Relaxed surfaces of Sc5Si6 (Cmmm)

Miller indices refer to the conventional cell with roughly a = 3.7 Å, b = 26.9 Å, c = 3.9 Å. A slab's termination, or an adsorbate's site, needn't be the most stable one. Unless it was free, the lattice is the bulk crystal's, which may come from another functional.

A (010) slab with H added as an adsorbate (1 H, 10 Sc and 12 Si atoms), relaxed in RPBE with the first 14 atoms held:
23
Lattice="3.7338 3.9801 0 -3.7338 3.9801 0 0 0 26.1751" pbc="T T F"
Sc 0 0 6.331
Sc 0 3.98 6.331
Si -1.867 1.99 6.551
Si 1.867 1.99 6.551
Si 0 1.99 8.165
Si 0 5.97 8.165
Sc -1.867 3.98 9.331
Sc 1.867 3.98 9.331
Si 0 1.99 10.478
Si 0 5.97 10.478
Si -1.867 1.99 11.97
Si 1.867 1.99 11.97
Sc 0 0 12.462
Sc 0 3.98 12.462
Sc 1.857 1.99 14.733
Sc 1.863 5.97 14.72
Si -0.008 3.983 15.293
Si 3.726 3.977 15.293
Si -1.875 3.879 16.881
Si 1.859 4.081 16.881
Sc 0.198 1.99 17.513
Sc -0.214 5.97 17.513
H 1.856 1.99 18.753

A (010) slab with H added as an adsorbate (1 H, 10 Sc and 12 Si atoms), relaxed in RPBE with the first 14 atoms held:
23
Lattice="3.7338 3.9801 0 -3.7338 3.9801 0 0 0 26.1751" pbc="T T F"
Sc 0 1.99 6.309
Sc 0 5.97 6.309
Si -1.867 3.98 6.716
Si 1.867 3.98 6.716
Si 0 0 8.389
Si 0 3.98 8.389
Sc -1.867 1.99 8.958
Sc 1.867 1.99 8.958
Sc 0 0 11.213
Sc 0 3.98 11.213
Si -1.867 1.99 11.705
Si 1.867 1.99 11.705
Si 0 1.99 13.197
Si 0 5.97 13.197
Sc 1.867 3.901 14.246
Sc -1.867 4.071 14.24
Si -0.408 1.995 15.564
Si 0.408 5.975 15.564
Si 1.867 2.024 16.575
Sc -3.673 3.98 17.345
Sc -0.061 3.98 17.345
Si 1.867 5.806 17.899
H -1.867 3.365 18.452

A (010) slab with H added as an adsorbate (1 H, 10 Sc and 12 Si atoms), relaxed in RPBE with the first 14 atoms held:
23
Lattice="3.7338 3.9801 0 -3.7338 3.9801 0 0 0 26.1751" pbc="T T F"
Sc 0 0 6.331
Sc 0 3.98 6.331
Si -1.867 1.99 6.551
Si 1.867 1.99 6.551
Si 0 1.99 8.165
Si 0 5.97 8.165
Sc -1.867 3.98 9.331
Sc 1.867 3.98 9.331
Si 0 1.99 10.478
Si 0 5.97 10.478
Si -1.867 1.99 11.97
Si 1.867 1.99 11.97
Sc 0 0 12.462
Sc 0 3.98 12.462
Sc -1.857 5.97 14.711
Sc 1.857 5.97 14.711
Si 0 0.005 15.295
Si 0 3.975 15.295
Si -1.867 3.98 16.897
Si 1.867 3.98 16.897
Sc 0 5.97 17.448
Sc 0 1.99 17.58
H 0 1.99 19.438

A (010) slab with OH added as an adsorbate (1 H, 1 O, 10 Sc and 12 Si atoms), relaxed in RPBE with the first 14 atoms held:
24
Lattice="3.7338 3.9801 0 -3.7338 3.9801 0 0 0 26.1751" pbc="T T F"
Sc 0 0 6.331
Sc 0 3.98 6.331
Si -1.867 1.99 6.551
Si 1.867 1.99 6.551
Si 0 1.99 8.165
Si 0 5.97 8.165
Sc -1.867 3.98 9.331
Sc 1.867 3.98 9.331
Si 0 1.99 10.478
Si 0 5.97 10.478
Si -1.867 1.99 11.97
Si 1.867 1.99 11.97
Sc 0 0 12.462
Sc 0 3.98 12.462
Sc -1.86 1.991 14.731
Sc -1.86 5.97 14.706
Si -3.729 3.982 15.291
Si 0.009 3.982 15.291
Si 1.874 3.833 16.867
Si -1.859 4.119 16.859
Sc -0.253 1.979 17.592
Sc 0.268 5.96 17.591
O -1.859 2 19.107
H -1.856 2.854 19.574

A (010) slab with OH added as an adsorbate (1 H, 1 O, 10 Sc and 12 Si atoms), relaxed in RPBE with the first 14 atoms held:
24
Lattice="3.7338 3.9801 0 -3.7338 3.9801 0 0 0 26.1751" pbc="T T F"
Sc 0 0 6.331
Sc 0 3.98 6.331
Si -1.867 1.99 6.551
Si 1.867 1.99 6.551
Si 0 1.99 8.165
Si 0 5.97 8.165
Sc -1.867 3.98 9.331
Sc 1.867 3.98 9.331
Si 0 1.99 10.478
Si 0 5.97 10.478
Si -1.867 1.99 11.97
Si 1.867 1.99 11.97
Sc 0 0 12.462
Sc 0 3.98 12.462
Sc -1.858 5.97 14.713
Sc 1.858 5.97 14.713
Si 0 0.012 15.294
Si 0 3.969 15.294
Si -1.868 3.982 16.89
Si 1.866 3.979 16.89
Sc 0.001 5.971 17.399
Sc -0.002 1.99 17.67
O -0.023 1.991 19.569
H -0.086 1.976 20.528

A (010) slab with Sc2Si8 beyond the crystal's formula (12 Sc and 20 Si atoms), relaxed in r2SCAN:
32
Lattice="3.6983 0 0 0 7.8933 0 0 0 33.4864" pbc="T T F"
Si 0 1.2 7.592
Si 0 6.694 7.592
Si 1.849 2.021 8.763
Si 1.849 5.872 8.763
Sc 0 3.947 10.129
Sc 0 0 10.253
Si 1.849 1.968 11.111
Si 1.849 5.925 11.111
Si 0 1.978 12.593
Si 0 5.915 12.593
Sc 1.849 0 13.199
Sc 1.849 3.947 13.152
Sc 0 1.975 15.354
Sc 0 5.918 15.354
Si 1.849 3.947 15.949
Si 1.849 0 15.953
Si 0 0 17.533
Si 0 3.947 17.538
Sc 1.849 1.975 18.132
Sc 1.849 5.918 18.132
Sc 0 0 20.287
Sc 0 3.947 20.334
Si 1.849 1.978 20.894
Si 1.849 5.915 20.894
Si 0 1.968 22.376
Si 0 5.925 22.376
Sc 1.849 0 23.233
Sc 1.849 3.947 23.357
Si 0 2.021 24.724
Si 0 5.872 24.724
Si 1.849 1.2 25.894
Si 1.849 6.694 25.894

A (010) slab with Sc4Si12 beyond the crystal's formula (14 Sc and 24 Si atoms), relaxed in r2SCAN:
38
Lattice="3.9467 0 0 0 7.3967 0 0 0 36.4596" pbc="T T F"
Si 1.973 7.394 7.185
Si 1.973 2.327 7.926
Si 0 3.744 8.146
Si 0 6.262 8.083
Sc 1.973 0.107 10.061
Sc 1.973 3.665 10.255
Si 0 5.58 10.654
Si 0 1.857 10.818
Si 0 0.004 12.304
Si 0 3.704 12.379
Sc 1.973 5.56 12.835
Sc 1.973 1.844 12.945
Sc 0 3.699 15.141
Sc 0 7.39 15.131
Si 1.973 5.545 15.591
Si 1.973 1.846 15.655
Si 1.973 3.71 17.096
Si 1.973 7.38 17.095
Sc 0 1.849 18.23
Sc 0 5.548 18.23
Si 1.973 3.715 19.365
Si 1.973 7.385 19.364
Si 1.973 1.853 20.805
Si 1.973 5.55 20.869
Sc 0 3.705 21.328
Sc 0 7.396 21.318
Sc 1.973 1.854 23.514
Sc 1.973 5.535 23.625
Si 0 7.391 24.081
Si 0 3.694 24.155
Si 0 1.841 25.642
Si 0 5.515 25.806
Sc 1.973 0.033 26.204
Sc 1.973 3.592 26.399
Si 0 7.351 28.314
Si 0 4.833 28.377
Si 1.973 1.371 28.534
Si 1.973 3.701 29.274

A (010) slab with N added as an adsorbate (1 N, 10 Sc and 12 Si atoms), relaxed in RPBE with the first 14 atoms held:
23
Lattice="3.7338 3.9801 0 -3.7338 3.9801 0 0 0 26.1751" pbc="T T F"
Sc 0 1.99 6.309
Sc 0 5.97 6.309
Si -1.867 3.98 6.716
Si 1.867 3.98 6.716
Si 0 0 8.389
Si 0 3.98 8.389
Sc -1.867 1.99 8.958
Sc 1.867 1.99 8.958
Sc 0 0 11.213
Sc 0 3.98 11.213
Si -1.867 1.99 11.705
Si 1.867 1.99 11.705
Si 0 1.99 13.197
Si 0 5.97 13.197
Sc -1.867 3.873 14.25
Sc 1.867 4.112 14.287
Si 0.391 2.031 15.559
Si -0.391 6.011 15.559
Si 1.867 5.92 16.523
Sc -3.535 4.044 17.438
Sc -0.198 4.044 17.438
Si 1.867 2.263 17.969
N -1.866 4.626 18.516

A (010) slab with N added as an adsorbate (1 N, 10 Sc and 12 Si atoms), relaxed in RPBE with the first 14 atoms held:
23
Lattice="3.7338 3.9801 0 -3.7338 3.9801 0 0 0 26.1751" pbc="T T F"
Sc 0 0 6.331
Sc 0 3.98 6.331
Si -1.867 1.99 6.551
Si 1.867 1.99 6.551
Si 0 1.99 8.165
Si 0 5.97 8.165
Sc -1.867 3.98 9.331
Sc 1.867 3.98 9.331
Si 0 1.99 10.478
Si 0 5.97 10.478
Si -1.867 1.99 11.97
Si 1.867 1.99 11.97
Sc 0 0 12.462
Sc 0 3.98 12.462
Sc -1.867 1.99 14.786
Sc 1.867 1.99 14.786
Si 0 0 15.174
Si 0 3.98 15.277
Si -2.052 3.98 17.089
Si 2.052 3.98 17.089
Sc 0 2.098 17.5
Sc 0 5.862 17.5
N 0 0 18.047

A (010) slab with N added as an adsorbate (1 N, 10 Sc and 12 Si atoms), relaxed in RPBE with the first 14 atoms held:
23
Lattice="3.7338 3.9801 0 -3.7338 3.9801 0 0 0 26.1751" pbc="T T F"
Sc 0 1.99 6.309
Sc 0 5.97 6.309
Si -1.867 3.98 6.716
Si 1.867 3.98 6.716
Si 0 0 8.389
Si 0 3.98 8.389
Sc -1.867 1.99 8.958
Sc 1.867 1.99 8.958
Sc 0 0 11.213
Sc 0 3.98 11.213
Si -1.867 1.99 11.705
Si 1.867 1.99 11.705
Si 0 1.99 13.197
Si 0 5.97 13.197
Sc -1.866 3.981 14.36
Sc 1.868 3.979 14.36
Si 0.007 1.99 15.487
Si 0.001 5.97 15.491
Si -1.692 1.99 17.307
Si 1.699 1.99 17.317
Sc 0.004 4.071 17.473
Sc 0.004 7.869 17.473
N 0.004 1.99 18.176

A (171) slab (25 Sc and 30 Si atoms), relaxed in r2SCAN:
55
Lattice="5.4087 0 0 -1.9664 16.3796 0 0 0 27.3323" pbc="T T F"
Si -0.111 13.791 7.562
Si -1.18 11.702 7.701
Sc 2.625 14.057 7.829
Sc -0.065 16.013 9.037
Si 0.57 2.165 9.094
Si 4.608 0.208 9.252
Sc -1.013 9.574 9.511
Sc 3.238 2.632 9.588
Si 2.928 12.105 9.666
Si 1.648 10.096 9.843
Sc 0.224 12.617 10.015
Si -0.758 6.947 10.498
Sc 0.501 4.461 10.749
Si 3.205 5.079 10.896
Sc 2.865 14.46 11.235
Si 3.404 0.613 11.377
Sc 1.881 7.831 11.565
Si 0.168 14.941 11.562
Sc 0.672 1.134 11.695
Si 0.461 10.58 11.862
Si -0.841 8.624 12.133
Sc 3.13 11.077 12.204
Sc 3.416 2.956 12.912
Si 2.031 5.325 12.963
Si 0.705 3.392 13.253
Sc 0.411 12.895 13.421
Si -1.071 15.454 13.582
Sc -0.702 6.225 13.666
Si 3.109 13.375 13.75
Sc 1.628 15.934 13.911
Si 3.3 9.058 14.08
Si 1.974 7.125 14.369
Sc 0.588 9.493 14.42
Sc 0.875 1.373 15.128
Si 4.846 3.826 15.2
Si 3.544 1.869 15.47
Sc 3.332 11.315 15.637
Sc 2.124 4.619 15.768
Si 1.87 13.887 15.77
Si 0.601 11.837 15.956
Sc -0.826 14.369 16.097
Si 0.8 7.371 16.436
Sc 3.504 7.988 16.583
Si -0.646 5.502 16.835
Sc 1.814 16.212 17.317
Si 2.357 2.354 17.49
Si 1.077 0.344 17.666
Sc 0.767 9.817 17.744
Sc 5.017 2.875 17.821
Si -0.604 12.241 18.081
Si 3.434 10.285 18.239
Sc 2.104 12.816 18.296
Sc -0.587 14.772 19.504
Si 5.185 0.748 19.631
Si 2.149 15.038 19.77

A (010) slab (10 Sc and 12 Si atoms), relaxed in r2SCAN:
22
Lattice="3.9467 0 0 0 7.3967 0 0 0 28.282" pbc="T T F"
Sc 0 0 7.927
Si 1.973 1.799 8.46
Si 1.973 5.596 8.459
Si 1.973 3.698 9.922
Si 1.973 7.396 10.03
Sc 0 1.908 10.549
Sc 0 5.487 10.551
Sc 1.973 3.705 12.742
Sc 1.973 7.389 12.79
Si 0 1.852 13.342
Si 0 5.545 13.345
Si 0 3.701 14.937
Si 0 7.394 14.94
Sc 1.973 1.857 15.492
Sc 1.973 5.54 15.54
Sc 0 3.759 17.731
Sc 0 7.338 17.733
Si 1.973 1.85 18.252
Si 1.973 5.548 18.36
Si 1.973 0.05 19.822
Si 1.973 3.65 19.823
Sc 0 1.849 20.355

A (100) slab (30 Sc and 36 Si atoms), relaxed in r2SCAN:
66
Lattice="3.9467 0 0 0 26.764 0 0 0 24.1458" pbc="T T F"
Si 1.973 2.278 7.292
Si 0 7.285 7.349
Si 1.973 12.186 7.261
Si 1.973 14.578 7.261
Si 0 19.479 7.349
Si 1.973 24.486 7.292
Sc 1.973 5.313 7.476
Sc 0 10.261 7.457
Sc 0 16.503 7.457
Sc 1.973 21.451 7.476
Sc 0 0 7.622
Si 1.973 10.852 9.217
Sc 0 13.382 9.156
Si 1.973 15.912 9.217
Si 1.973 1.154 9.298
Sc 0 3.086 9.251
Si 0 5.91 9.27
Sc 1.973 8.067 9.252
Sc 1.973 18.697 9.252
Si 0 20.854 9.27
Sc 0 23.678 9.251
Si 1.973 25.61 9.298
Si 0 7.489 11.149
Sc 0 10.273 11.111
Si 1.973 12.251 11.121
Si 1.973 14.513 11.121
Sc 0 16.491 11.111
Si 0 19.275 11.149
Sc 0 0 11.166
Si 1.973 2.597 11.166
Sc 1.973 5.313 11.161
Sc 1.973 21.451 11.161
Si 1.973 24.167 11.166
Si 1.973 1.131 13.025
Sc 0 3.109 13.035
Si 0 5.893 12.997
Sc 1.973 8.069 12.984
Si 1.973 10.785 12.979
Sc 0 13.382 12.98
Si 1.973 15.979 12.979
Sc 1.973 18.695 12.984
Si 0 20.871 12.997
Sc 0 23.655 13.035
Si 1.973 25.633 13.025
Si 1.973 12.228 14.848
Si 1.973 14.536 14.848
Si 1.973 2.53 14.929
Sc 1.973 5.315 14.893
Si 0 7.472 14.876
Sc 0 10.296 14.895
Sc 0 16.468 14.895
Si 0 19.292 14.876
Sc 1.973 21.449 14.893
Si 1.973 24.234 14.929
Sc 0 0 14.99
Sc 0 13.382 16.524
Sc 0 3.121 16.689
Sc 1.973 8.069 16.67
Sc 1.973 18.695 16.67
Sc 0 23.643 16.689
Si 0 6.097 16.796
Si 0 20.667 16.796
Si 1.973 1.196 16.884
Si 1.973 11.104 16.854
Si 1.973 15.66 16.854
Si 1.973 25.568 16.884

A (261) slab (35 Sc and 42 Si atoms), relaxed in r2SCAN:
77
Lattice="8.7168 0 0 2.3537 14.2938 0 0 0 27.1799" pbc="T T F"
Si 8.305 7.94 7.676
Si 1.217 3.219 8.336
Sc 8.225 5.405 8.442
Si 8.978 10.088 8.442
Sc 2.062 7.868 8.576
Si 4.51 8.79 8.924
Si 5.116 12.724 9.095
Sc 2.787 11.132 9.153
Si 2.113 5.154 9.346
Sc 1.246 0.628 9.37
Sc 3.728 2.911 9.464
Si 6.301 3.864 9.808
Sc 4.614 6.155 10.028
Sc 7.151 8.457 10.003
Si 5.452 10.619 9.953
Si 3.891 0.216 10.114
Sc 7.937 11.818 10.539
Si 9.695 9.335 10.594
Si 10.376 13.306 10.561
Sc 6.363 1.16 10.918
Sc 8.952 3.48 10.94
Si 7.16 5.777 10.949
Sc 9.73 6.648 11.528
Si 2.788 4.347 11.556
Sc 3.572 9.039 11.595
Si 10.521 11.251 11.695
Si 0.201 0.87 11.817
Sc 4.352 12.536 12.019
Si 6.126 9.872 12.15
Si 6.872 13.881 12.337
Sc 2.771 1.688 12.465
Sc 5.38 4.071 12.473
Si 3.57 6.416 12.536
Si 7.939 4.919 13.113
Sc 6.15 7.266 13.087
Sc 8.716 9.652 13.163
Si 6.956 11.789 13.216
Si 5.352 1.525 13.4
Sc 9.501 13.117 13.59
Si 2.58 10.414 13.78
Si 0.977 0.151 13.964
Sc 7.933 2.288 14.017
Sc 1.782 4.674 14.093
Si 8.71 7.021 14.067
Si 4.362 5.524 14.644
Sc 2.552 7.869 14.707
Sc 5.162 10.252 14.715
Si 3.414 12.353 14.843
Si 1.806 2.067 15.029
Sc 5.934 13.698 15.161
Si 7.731 11.07 15.363
Si 6.128 0.688 15.485
Sc 4.36 2.901 15.585
Si 5.144 7.593 15.624
Sc 6.919 5.291 15.652
Si 9.489 6.162 16.231
Sc 7.697 8.46 16.24
Sc 10.286 10.78 16.262
Sc 8.712 0.122 16.641
Si 6.954 2.605 16.586
Si 8.627 12.928 16.619
Si 4.041 11.724 17.066
Si 2.48 1.321 17.227
Sc 0.781 3.483 17.177
Sc 3.318 5.785 17.152
Si 1.631 8.076 17.372
Sc 4.204 9.029 17.716
Si 5.819 6.786 17.834
Sc 6.686 11.311 17.81
Sc 5.146 0.808 18.027
Si 5.17 13.509 18.085
Si 3.422 3.15 18.256
Sc 5.871 4.072 18.604
Si 7.671 1.852 18.738
Sc 8.424 6.535 18.738
Si 6.715 8.721 18.844
Si 8.344 4 19.503
